Relaxed surfaces of Be5Sb2Te4 (I-4m2)

Miller indices refer to the conventional cell with roughly a = 4.1 Å, c = 62.3 Å. A slab's termination, or an adsorbate's site, needn't be the most stable one. Unless it was free, the lattice is the bulk crystal's, which may come from another functional.

A (101) slab (30 Be, 12 Sb and 24 Te atoms), relaxed in r2SCAN+rVV10 with the first 24 atoms held:
66
Lattice="4.0574 0 0 -2.0287 31.2585 0 0 0 26.1364" pbc="T T F"
Be 0 26.534 10.899
Be 2.029 30.995 11.189
Sb 2.029 1.015 11.272
Te 0 5.6 11.57
Be 2.029 6.987 11.66
Te 0 11.143 11.931
Be 2.029 12.529 12.021
Te 0 16.686 12.291
Be 2.029 18.071 12.381
Te 0 22.228 12.652
Be 2.029 23.613 12.742
Sb 0 27.678 13.006
Sb 2.029 29.585 13.13
Sb 2.029 2.791 13.42
Be 0 4.067 13.503
Te 2.029 8.24 13.775
Be 0 9.626 13.865
Te 2.029 13.783 14.135
Be 0 15.168 14.225
Te 2.029 19.325 14.496
Be 0 20.711 14.586
Te 2.029 24.869 14.856
Be 0 26.27 14.948
Be 2.029 30.732 15.238
Sb 2.029 1.385 6.939
Te 0 5.764 7.405
Be 0 0.326 7.571
Te 0 11.324 7.783
Be 2.029 6.81 8.11
Te 0 16.869 8.142
Be 2.029 12.376 8.467
Te 0 22.411 8.503
Sb 0 27.836 8.74
Be 2.029 17.921 8.825
Sb 2.029 29.707 9.136
Sb 2.029 2.955 9.234
Be 2.029 23.455 9.19
Be 0 4.345 9.419
Te 2.029 8.518 9.762
Be 0 9.909 9.791
Te 2.029 14.071 10.127
Be 0 15.457 10.153
Te 2.029 19.613 10.488
Be 0 20.998 10.514
Te 2.029 25.162 10.843
Sb 2.029 0.826 15.436
Te 0 5.301 15.609
Be 2.029 6.711 15.735
Te 0 10.905 15.944
Be 2.029 12.284 16.098
Te 0 16.453 16.302
Be 2.029 17.831 16.459
Te 0 22.003 16.665
Be 2.029 23.382 16.834
Sb 0 27.592 17.014
Be 0 3.398 17.078
Be 0 8.999 17.361
Sb 2.029 29.47 17.381
Be 0 14.559 17.731
Sb 2.029 2.209 17.847
Te 2.029 7.866 17.902
Be 0 20.107 18.09
Te 2.029 13.427 18.271
Be 0 25.728 18.515
Te 2.029 18.973 18.631
Te 2.029 24.553 18.98

A (1 1 22) slab (60 Be, 24 Sb and 48 Te atoms), relaxed in r2SCAN+rVV10 with the first 44 atoms held:
132
Lattice="5.738 0 0 0 44.373 0 0 0 24.8717" pbc="T T F"
Sb 0 15.602 11.174
Be 4.304 5.686 11.344
Te 0 7.682 11.323
Be 4.304 9.678 11.302
Te 0 11.676 11.282
Be 4.304 13.683 11.273
Sb 4.304 21.808 11.33
Be 4.304 1.693 11.386
Te 0 3.689 11.365
Be 0 19.887 11.427
Te 0 40.077 11.448
Be 4.304 42.073 11.427
Te 0 44.07 11.407
Sb 4.304 17.966 11.525
Te 0 32.091 11.532
Be 4.304 34.088 11.511
Te 0 36.084 11.49
Be 4.304 38.081 11.469
Be 4.304 26.091 11.582
Te 0 28.098 11.573
Be 4.304 30.096 11.553
Sb 0 24.172 11.681
Sb 2.869 13.562 13.19
Te 2.869 5.642 13.34
Be 1.435 7.637 13.319
Te 2.869 9.635 13.299
Be 1.435 11.643 13.29
Sb 1.435 19.767 13.347
Te 2.869 1.649 13.382
Be 1.435 3.645 13.361
Be 2.869 17.846 13.444
Be 1.435 40.033 13.444
Te 2.869 42.029 13.423
Be 1.435 44.025 13.403
Sb 1.435 15.926 13.542
Te 2.869 30.051 13.548
Be 1.435 32.047 13.528
Te 2.869 34.044 13.507
Be 1.435 36.04 13.486
Te 2.869 38.036 13.465
Be 1.435 24.05 13.599
Te 2.869 26.058 13.589
Be 1.435 28.055 13.57
Sb 2.869 22.131 13.698
Sb 0.198 19.832 6.872
Sb 4.343 26.181 7.14
Te 0.072 7.674 7.23
Te 0.066 11.691 7.196
Te 0.07 15.725 7.16
Te 0.073 3.672 7.27
Sb 4.212 22.009 7.323
Sb 0.391 28.279 7.269
Te 0.075 44.052 7.312
Te 0.113 32.148 7.438
Te 0.084 36.096 7.395
Te 0.077 40.068 7.354
Be 4.772 17.846 7.661
Be 5.335 24.03 7.685
Be 4.684 9.68 7.823
Be 4.694 13.711 7.797
Be 4.681 1.679 7.905
Be 4.681 5.675 7.862
Be 4.681 42.064 7.949
Be 4.772 30.122 8.043
Be 4.695 34.118 8.042
Be 4.684 38.085 7.993
Sb 2.87 17.695 9.126
Be 1.418 11.679 9.238
Be 1.433 15.736 9.198
Be 1.408 3.677 9.332
Be 1.409 7.673 9.29
Te 2.839 9.681 9.323
Te 2.833 13.699 9.292
Be 2.897 21.923 9.325
Sb 1.447 23.911 9.282
Te 2.839 1.684 9.407
Te 2.839 5.679 9.363
Sb 1.372 20.046 9.437
Be 1.41 40.07 9.416
Be 1.409 44.058 9.374
Sb 2.927 26.271 9.55
Be 1.363 28.182 9.531
Be 1.43 32.103 9.494
Te 2.851 34.099 9.539
Be 1.412 36.085 9.459
Te 2.842 38.08 9.494
Te 2.84 42.066 9.45
Te 2.893 30.112 9.551
Te 5.72 3.634 15.332
Te 0.024 7.621 15.321
Be 4.232 9.551 15.341
Sb 0.058 11.462 15.322
Be 4.282 1.648 15.413
Be 4.299 5.63 15.377
Sb 4.241 17.687 15.435
Te 5.709 40.04 15.421
Te 5.711 44.026 15.378
Be 0.028 15.81 15.547
Te 5.709 28.052 15.548
Te 5.708 32.054 15.508
Be 4.277 34.056 15.539
Te 5.708 36.049 15.465
Be 4.278 38.048 15.497
Be 4.279 42.036 15.455
Sb 4.316 13.823 15.59
Te 5.702 24.034 15.58
Be 4.287 26.054 15.633
Be 4.278 30.06 15.582
Sb 0.001 20.039 15.746
Be 4.302 21.997 15.674
Be 1.826 3.615 16.829
Be 1.903 7.612 16.829
Be 1.812 40.042 16.923
Be 1.815 44.021 16.879
Be 1.815 28.053 17.049
Be 1.812 32.058 17.01
Be 1.812 36.054 16.966
Be 1.825 24.022 17.074
Be 2.466 13.704 17.186
Be 1.903 19.887 17.21
Te 2.982 5.585 17.434
Te 2.953 1.637 17.477
Sb 1.343 15.725 17.548
Te 2.946 42.038 17.518
Sb 3.26 9.454 17.603
Te 2.941 30.059 17.641
Te 2.942 34.061 17.601
Te 2.944 38.054 17.559
Sb 1.474 11.552 17.732
Te 2.939 22.008 17.711
Te 2.935 26.042 17.675
Sb 3.068 17.901 17.999

A (101) slab (30 Be, 12 Sb and 24 Te atoms), relaxed in r2SCAN+rVV10 with the first 24 atoms held:
66
Lattice="4.0574 0 0 -2.0287 31.2585 0 0 0 26.1362" pbc="T T F"
Sb 2.029 29.585 10.899
Sb 2.029 2.791 11.189
Be 0 4.067 11.272
Te 2.029 8.24 11.543
Be 0 9.626 11.633
Te 2.029 13.783 11.904
Be 0 15.168 11.994
Te 2.029 19.325 12.264
Be 0 20.711 12.354
Te 2.029 24.869 12.625
Be 0 26.27 12.716
Be 2.029 30.732 13.006
Sb 2.029 0.752 13.089
Te 0 5.336 13.387
Be 2.029 6.724 13.478
Te 0 10.88 13.748
Be 2.029 12.266 13.838
Te 0 16.422 14.108
Be 2.029 17.808 14.199
Te 0 21.965 14.469
Be 2.029 23.35 14.559
Sb 0 27.414 14.823
Sb 2.029 29.322 14.947
Sb 2.029 2.527 15.238
Sb 2.029 2.959 6.607
Te 2.029 8.406 7.403
Be 0 3.989 7.56
Te 2.029 13.967 7.756
Be 0 9.459 8.085
Te 2.029 19.508 8.114
Be 0 15.017 8.439
Te 2.029 24.985 8.412
Sb 2.029 1.23 8.793
Be 0 20.557 8.796
Be 0 26.112 8.935
Be 0 0.073 9.232
Te 0 5.58 9.354
Be 2.029 6.987 9.411
Te 0 11.165 9.737
Be 2.029 12.551 9.765
Te 0 16.711 10.1
Be 2.029 18.095 10.127
Te 0 22.252 10.458
Be 2.029 23.632 10.489
Sb 0 27.691 10.718
Be 0 3.81 15.328
Te 2.029 7.99 15.561
Be 0 9.373 15.709
Te 2.029 13.549 15.915
Be 0 14.926 16.071
Te 2.029 19.091 16.272
Be 0 20.466 16.434
Te 2.029 24.63 16.654
Be 0 26 16.801
Be 2.029 6.075 16.975
Sb 2.029 0.406 17.072
Be 2.029 30.489 17.092
Be 2.029 11.651 17.34
Te 0 4.945 17.524
Be 2.029 17.199 17.704
Te 0 10.52 17.88
Be 2.029 22.723 18.064
Te 0 16.068 18.245
Te 0 21.593 18.61
Sb 0 27.221 18.93
Sb 2.029 29.078 19.157

A (101) slab (30 Be, 12 Sb and 24 Te atoms), relaxed in r2SCAN+rVV10 with the first 24 atoms held:
66
Lattice="4.0574 0 0 -2.0287 31.2585 0 0 0 26.1362" pbc="T T F"
Sb 2.029 29.585 10.899
Sb 2.029 2.791 11.189
Be 0 4.067 11.272
Te 2.029 8.24 11.543
Be 0 9.626 11.633
Te 2.029 13.783 11.904
Be 0 15.168 11.994
Te 2.029 19.325 12.264
Be 0 20.711 12.354
Te 2.029 24.869 12.625
Be 0 26.27 12.716
Be 2.029 30.732 13.006
Sb 2.029 0.752 13.089
Te 0 5.336 13.387
Be 2.029 6.724 13.478
Te 0 10.88 13.748
Be 2.029 12.266 13.838
Te 0 16.422 14.108
Be 2.029 17.808 14.199
Te 0 21.965 14.469
Be 2.029 23.35 14.559
Sb 0 27.414 14.823
Sb 2.029 29.322 14.947
Sb 2.029 2.527 15.238
Sb 2.029 2.963 6.609
Te 2.029 8.405 7.403
Be 0 3.98 7.556
Te 2.029 13.969 7.755
Be 0 9.457 8.084
Te 2.029 19.51 8.113
Be 0 15.017 8.437
Te 2.029 24.978 8.409
Sb 2.029 1.229 8.791
Be 0 20.558 8.796
Be 0 26.107 8.935
Be 0 0.082 9.234
Te 0 5.578 9.352
Be 2.029 6.983 9.412
Te 0 11.165 9.736
Be 2.029 12.549 9.763
Te 0 16.712 10.1
Be 2.029 18.094 10.125
Te 0 22.252 10.46
Be 2.029 23.631 10.486
Sb 0 27.689 10.713
Be 0 3.844 15.314
Te 2.029 7.993 15.558
Be 0 9.372 15.707
Te 2.029 13.55 15.916
Be 0 14.924 16.071
Te 2.029 19.09 16.273
Be 0 20.462 16.43
Te 2.029 24.618 16.656
Be 0 25.989 16.783
Be 2.029 6.076 16.969
Be 2.029 30.783 16.97
Be 2.029 11.65 17.342
Sb 2.029 0.792 17.399
Te 0 4.947 17.521
Be 2.029 17.196 17.706
Te 0 10.52 17.881
Be 2.029 22.706 18.065
Te 0 16.068 18.247
Sb 2.029 28.888 18.521
Te 0 21.585 18.616
Sb 0 27.105 19.019

A (103) slab (30 Be, 12 Sb and 24 Te atoms), relaxed in r2SCAN+rVV10 with the first 24 atoms held:
66
Lattice="4.0574 0 0 -2.0287 31.7808 0 0 0 26.1004" pbc="T T F"
Be 0 25.838 10.996
Te 0 15.893 11.122
Be 2.029 17.256 11.388
Te 2.029 7.328 11.518
Be 0 8.691 11.784
Be 2.029 30.227 11.852
Sb 0 31.484 12.097
Te 0 21.345 12.186
Be 2.029 22.707 12.452
Te 2.029 12.779 12.582
Be 0 14.142 12.848
Te 0 4.213 12.977
Be 2.029 5.577 13.243
Sb 0 26.705 13.232
Te 2.029 18.231 13.645
Sb 2.029 28.581 13.598
Be 0 19.593 13.911
Te 0 9.665 14.041
Be 2.029 11.028 14.307
Sb 2.029 1.191 14.455
Be 0 2.446 14.699
Te 2.029 23.683 14.709
Be 0 25.061 14.978
Te 0 15.116 15.105
Te 0 16.546 7.079
Te 2.029 7.99 7.48
Sb 2.029 0.633 7.863
Be 2.029 17.476 7.864
Te 0 22.051 8.1
Be 0 8.935 8.283
Be 2.029 31.29 8.35
Te 2.029 13.451 8.536
Be 0 14.77 8.831
Te 0 4.879 8.91
Be 2.029 22.99 8.909
Sb 0 27.416 9.025
Be 2.029 6.247 9.22
Te 2.029 19.015 9.705
Sb 2.029 29.22 9.652
Be 0 20.369 9.901
Te 0 10.451 10.128
Sb 2.029 1.906 10.326
Be 2.029 11.831 10.254
Be 0 3.305 10.664
Te 2.029 24.487 10.765
Be 2.029 16.522 15.416
Te 2.029 6.57 15.491
Be 0 7.934 15.782
Be 2.029 29.405 15.9
Te 0 20.616 16.142
Sb 0 30.738 16.205
Be 0 13.182 16.353
Be 2.029 21.962 16.485
Be 2.029 4.557 16.699
Te 2.029 12.012 16.697
Te 0 3.378 17.078
Sb 0 26.087 17.203
Be 0 18.566 17.318
Te 2.029 17.363 17.719
Be 2.029 9.889 17.766
Sb 2.029 27.887 17.854
Te 0 8.725 18.138
Be 0 1.179 18.216
Be 0 24.052 18.458
Sb 2.029 0.016 18.791
Te 2.029 22.829 18.774

A (102) slab (60 Be, 24 Sb and 48 Te atoms), relaxed in r2SCAN+rVV10 with the first 50 atoms held:
132
Lattice="4.0574 0 0 0 62.9108 0 0 0 26.3505" pbc="T T F"
Te 2.029 13.827 10.984
Sb 2.029 29.662 10.998
Be 0 15.204 11.164
Be 0 62.387 11.164
Sb 2.029 0.747 11.329
Te 2.029 48.037 11.343
Be 0 49.414 11.522
Sb 0 34.098 11.575
Te 2.029 19.335 11.701
Be 2.029 35.366 11.74
Te 0 5.303 11.921
Be 0 20.712 11.88
Be 2.029 6.682 12.101
Te 2.029 53.545 12.059
Be 0 54.921 12.238
Te 0 39.513 12.28
Te 2.029 24.844 12.417
Be 2.029 40.89 12.459
Te 0 10.812 12.638
Be 0 26.237 12.599
Be 2.029 12.189 12.817
Sb 2.029 58.96 12.763
Te 0 45.021 12.996
Sb 0 60.855 13.01
Be 2.029 30.67 13.175
Be 2.029 46.398 13.175
Sb 0 31.941 13.34
Te 0 16.32 13.354
Be 2.029 17.697 13.533
Sb 2.029 2.381 13.587
Te 0 50.529 13.713
Be 0 3.649 13.752
Te 2.029 36.497 13.933
Be 2.029 51.906 13.892
Te 0 21.828 14.071
Be 0 37.875 14.112
Be 2.029 23.204 14.25
Te 2.029 7.796 14.291
Te 0 56.038 14.429
Be 0 9.173 14.471
Te 2.029 42.006 14.65
Be 2.029 57.43 14.61
Sb 0 27.243 14.775
Be 0 43.383 14.829
Te 2.029 13.304 15.008
Sb 2.029 29.138 15.022
Be 0 14.681 15.187
Be 0 61.864 15.187
Sb 2.029 0.224 15.352
Te 2.029 47.513 15.366
Sb 2.029 1.457 6.991
Sb 0 34.559 7.012
Te 2.029 48.43 7.27
Be 0 0.331 7.567
Te 2.029 19.709 7.633
Te 0 5.745 7.774
Te 2.029 53.995 7.945
Be 2.029 35.547 8.04
Be 0 49.413 7.995
Te 2.029 25.229 8.227
Te 0 39.96 8.165
Be 0 20.686 8.352
Be 2.029 6.742 8.544
Te 0 11.233 8.489
Sb 2.029 59.445 8.455
Be 0 54.993 8.694
Be 0 26.313 8.809
Be 2.029 40.978 8.923
Te 0 45.432 8.909
Sb 0 61.278 9.007
Sb 0 32.697 9.084
Be 2.029 46.773 9.131
Be 2.029 12.249 9.225
Te 0 16.715 9.318
Sb 2.029 2.808 9.414
Be 2.029 31.51 9.449
Be 2.029 18.047 9.504
Be 0 4.204 9.689
Te 0 51.063 9.733
Be 2.029 52.43 9.84
Te 2.029 37.006 9.93
Te 0 22.358 10.083
Be 0 38.42 10.053
Be 2.029 23.715 10.197
Te 2.029 8.333 10.312
Be 0 9.717 10.406
Te 0 56.619 10.432
Be 2.029 58.025 10.506
Sb 0 27.781 10.691
Te 2.029 42.548 10.695
Be 0 43.949 10.739
Be 0 48.939 15.588
Te 2.029 18.891 15.692
Sb 0 33.467 15.685
Be 2.029 34.787 15.778
Te 0 4.743 15.94
Be 0 20.274 15.956
Be 2.029 6.129 16.141
Te 2.029 53.068 16.054
Te 0 38.99 16.279
Be 0 54.439 16.31
Te 2.029 24.366 16.425
Be 2.029 40.351 16.481
Te 0 10.309 16.638
Be 0 25.725 16.672
Be 2.029 45.655 16.726
Be 2.029 11.659 16.843
Sb 2.029 58.624 16.753
Be 2.029 17.014 17.047
Te 0 44.504 17.141
Be 0 2.698 17.228
Sb 0 60.474 17.243
Be 2.029 30.087 17.284
Sb 0 31.272 17.419
Be 2.029 51.098 17.355
Te 0 15.859 17.471
Be 0 36.977 17.562
Be 2.029 22.394 17.73
Te 0 49.919 17.831
Sb 2.029 1.451 17.872
Be 0 8.305 17.928
Te 2.029 35.827 18.039
Be 2.029 56.672 18.132
Te 0 21.222 18.21
Be 0 42.441 18.339
Te 2.029 7.155 18.392
Te 0 55.467 18.528
Be 0 13.795 18.676
Te 2.029 41.309 18.778
Sb 0 26.545 19.021
Te 2.029 12.667 19.121
Sb 2.029 28.41 19.099

A (102) slab (60 Be, 24 Sb and 48 Te atoms), relaxed in r2SCAN+rVV10 with the first 50 atoms held:
132
Lattice="4.0574 0 0 0 62.9108 0 0 0 26.3505" pbc="T T F"
Te 2.029 13.827 10.984
Sb 2.029 29.662 10.998
Be 0 15.204 11.164
Be 0 62.387 11.164
Sb 2.029 0.747 11.329
Te 2.029 48.037 11.343
Be 0 49.414 11.522
Sb 0 34.098 11.575
Te 2.029 19.335 11.701
Be 2.029 35.366 11.74
Te 0 5.303 11.921
Be 0 20.712 11.88
Be 2.029 6.682 12.101
Te 2.029 53.545 12.059
Be 0 54.921 12.238
Te 0 39.513 12.28
Te 2.029 24.844 12.417
Be 2.029 40.89 12.459
Te 0 10.812 12.638
Be 0 26.237 12.599
Be 2.029 12.189 12.817
Sb 2.029 58.96 12.763
Te 0 45.021 12.996
Sb 0 60.855 13.01
Be 2.029 30.67 13.175
Be 2.029 46.398 13.175
Sb 0 31.941 13.34
Te 0 16.32 13.354
Be 2.029 17.697 13.533
Sb 2.029 2.381 13.587
Te 0 50.529 13.713
Be 0 3.649 13.752
Te 2.029 36.497 13.933
Be 2.029 51.906 13.892
Te 0 21.828 14.071
Be 0 37.875 14.112
Be 2.029 23.204 14.25
Te 2.029 7.796 14.291
Te 0 56.038 14.429
Be 0 9.173 14.471
Te 2.029 42.006 14.65
Be 2.029 57.43 14.61
Sb 0 27.243 14.775
Be 0 43.383 14.829
Te 2.029 13.304 15.008
Sb 2.029 29.138 15.022
Be 0 14.681 15.187
Be 0 61.864 15.187
Sb 2.029 0.224 15.352
Te 2.029 47.513 15.366
Sb 2.029 1.433 7.013
Sb 0 34.565 7.023
Te 2.029 48.432 7.267
Be 0 0.336 7.57
Te 2.029 19.707 7.634
Te 0 5.741 7.776
Te 2.029 53.998 7.944
Be 2.029 35.528 8.037
Be 0 49.412 7.993
Te 2.029 25.223 8.226
Te 0 39.957 8.166
Be 0 20.686 8.354
Be 2.029 6.738 8.545
Te 0 11.232 8.489
Sb 2.029 59.448 8.454
Be 0 54.993 8.692
Be 0 26.308 8.814
Be 2.029 40.973 8.923
Te 0 45.434 8.908
Sb 0 61.276 9.011
Sb 0 32.692 9.083
Be 2.029 46.772 9.129
Be 2.029 12.249 9.226
Te 0 16.713 9.318
Sb 2.029 2.818 9.423
Be 2.029 18.047 9.503
Be 2.029 31.516 9.451
Be 0 4.191 9.689
Te 0 51.064 9.731
Be 2.029 52.428 9.84
Te 2.029 37.004 9.928
Te 0 22.356 10.085
Be 0 38.41 10.053
Be 2.029 23.715 10.196
Te 2.029 8.332 10.311
Be 0 9.717 10.405
Te 0 56.62 10.432
Be 2.029 58.025 10.505
Sb 0 27.781 10.69
Te 2.029 42.548 10.694
Be 0 43.946 10.738
Be 0 48.936 15.588
Te 2.029 18.888 15.692
Sb 0 33.474 15.692
Be 2.029 34.839 15.776
Te 0 4.739 15.941
Be 0 20.27 15.95
Be 2.029 6.129 16.14
Te 2.029 53.069 16.055
Te 0 38.995 16.276
Be 0 54.437 16.311
Te 2.029 24.345 16.428
Be 2.029 40.352 16.48
Te 0 10.308 16.638
Be 0 25.706 16.649
Be 2.029 45.653 16.727
Be 2.029 11.659 16.843
Sb 2.029 58.627 16.755
Be 2.029 17.012 17.047
Te 0 44.504 17.143
Be 0 2.693 17.228
Be 2.029 30.329 17.191
Sb 0 60.477 17.243
Be 2.029 51.097 17.356
Te 0 15.858 17.472
Be 0 36.986 17.563
Be 2.029 22.373 17.73
Sb 0 31.576 17.697
Te 0 49.92 17.831
Sb 2.029 1.451 17.87
Be 0 8.304 17.927
Te 2.029 35.836 18.047
Be 2.029 56.673 18.134
Te 0 21.206 18.215
Be 0 42.44 18.341
Te 2.029 7.154 18.391
Te 0 55.471 18.528
Be 0 13.794 18.677
Sb 2.029 28.419 18.747
Te 2.029 41.309 18.779
Sb 0 26.585 18.99
Te 2.029 12.665 19.122
